Relaxed crystal structures

Ag2ZnGeSe4 (I-4), relaxed in r2SCAN+rVV10:
{"group": "I-4", "cell": {"a": 5.983, "c": 10.911}, "sites": [["Ag", "2a", 0, 0, 0], ["Ag", "2c", 0, 0.5, 0.25], ["Zn", "2b", 0, 0, 0.5], ["Ge", "2d", 0, 0.5, 0.75], ["Se", "8g", 0.2181, 0.2572, 0.6258]]}

ZnAu2SiSe4 (I-4), relaxed in r2SCAN+rVV10:
{"group": "I-4", "cell": {"a": 5.848, "c": 10.939}, "sites": [["Au", "2a", 0, 0, 0], ["Au", "2c", 0, 0.5, 0.25], ["Zn", "2b", 0, 0, 0.5], ["Si", "2d", 0, 0.5, 0.75], ["Se", "8g", 0.2173, 0.2624, 0.6294]]}

Ag2PbZnS4 (I-4), relaxed in r2SCAN+rVV10:
{"group": "I-4", "cell": {"a": 5.813, "c": 11.049}, "sites": [["Ag", "2a", 0, 0, 0], ["Ag", "2c", 0, 0.5, 0.25], ["Zn", "2b", 0, 0, 0.5], ["Pb", "2d", 0, 0.5, 0.75], ["S", "8g", 0.2359, 0.2345, 0.6168]]}

Cu2ZnSiSe4 (Pmm2), relaxed in r2SCAN+rVV10:
{"group": "Pmm2", "cell": {"a": 3.905, "b": 7.788, "c": 5.523}, "sites": [["Si", "1a", 0, 0, 0], ["Zn", "1b", 0, 0.5, 0.0544], ["Cu", "2h", 0.5, 0.2429, 0.5255], ["Se", "1c", 0.5, 0, 0.258], ["Se", "1d", 0.5, 0.5, 0.2995], ["Se", "2g", 0, 0.2427, 0.7724]]}
